Relaxed structures: Fm-3m TiC(100) on Fm-3m NiO(100)

2 cells of TiC(100) on 1 of NiO(100), with [011] along [011]; the film is strained by −4.0% and −4.2% in the plane and +2.1% along its normal. The learned potential PET-MAD placed the film on the substrate, for up to three pairs of terminations. DFT then relaxed up to 6 Å on each side of the interface, with the rest of the substrate held and the rest of the film rigid, and the same atoms of each slab alone.

The interface (12 C, 18 Ni, 18 O and 12 Ti atoms), relaxed in r2SCAN+rVV10:
60
Lattice="2.9364 0 0 0 5.8625 0 0 0 43.2" pbc="T T F"
O 1.466 1.442 6.563
Ni 2.934 2.907 6.578
O 1.465 4.373 6.563
Ni 2.934 5.839 6.575
Ni 1.465 1.441 8.674
O 2.933 2.906 8.695
Ni 1.466 4.372 8.674
O 2.934 5.838 8.692
O 1.467 1.441 10.795
Ni 2.935 2.906 10.777
O 1.467 4.372 10.795
Ni 2.935 5.838 10.776
Ni 1.468 1.44 12.886
O 0 2.906 12.886
Ni 1.468 4.371 12.886
O 0 5.837 12.886
O 1.468 1.445 14.961
Ni 0 2.911 14.961
O 1.468 4.376 14.961
Ni 0 5.842 14.961
Ni 1.468 1.45 17.035
O 0 2.916 17.035
Ni 1.468 4.382 17.035
O 0 5.847 17.035
O 1.47 1.452 19.132
Ni 0.001 2.918 19.135
O 1.47 4.384 19.132
Ni 0.001 5.849 19.135
Ni 1.471 1.456 21.22
O 0.003 2.921 21.235
Ni 1.471 4.387 21.22
O 0.003 5.852 21.235
O 1.472 1.456 23.288
O 1.472 4.387 23.288
Ni 0.003 2.919 23.365
Ni 0.003 5.85 23.365
Ti 1.472 1.453 25.464
C 0.004 2.918 25.468
Ti 1.472 4.384 25.464
C 0.004 5.849 25.468
C 1.472 1.452 27.67
Ti 0.004 2.918 27.682
C 1.472 4.383 27.67
Ti 0.004 5.849 27.682
Ti 1.472 1.452 29.884
C 0.004 2.917 29.884
Ti 1.472 4.383 29.884
C 0.004 5.849 29.884
C 1.472 1.451 32.099
Ti 0.004 2.918 32.081
C 1.472 4.382 32.099
Ti 0.004 5.849 32.081
Ti 1.472 1.453 34.262
C 0.004 2.917 34.29
Ti 1.472 4.384 34.262
C 0.004 5.848 34.29
Ti 0.004 2.917 36.4
Ti 0.004 5.849 36.4
C 1.473 1.452 36.521
C 1.473 4.383 36.521

The strained slab of Fm-3m TiC(100) alone (12 C and 12 Ti atoms), relaxed in r2SCAN+rVV10:
24
Lattice="2.9364 0 0 0 5.8625 0 0 0 25.6" pbc="T T F"
C 0.005 2.914 7.231
C 0.004 5.845 7.231
Ti 1.473 1.448 7.36
Ti 1.473 4.379 7.36
C 1.473 1.448 9.479
Ti 0.005 2.914 9.529
C 1.473 4.379 9.479
Ti 0.004 5.845 9.529
Ti 1.473 1.448 11.707
C 0.005 2.914 11.689
Ti 1.473 4.379 11.707
C 0.005 5.845 11.689
C 1.473 1.447 13.909
Ti 0.004 2.914 13.891
C 1.473 4.378 13.909
Ti 0.004 5.846 13.891
Ti 1.473 1.449 16.072
C 0.004 2.913 16.1
Ti 1.473 4.38 16.072
C 0.004 5.844 16.1
Ti 0.004 2.914 18.21
Ti 0.004 5.845 18.21
C 1.473 1.448 18.331
C 1.473 4.38 18.331
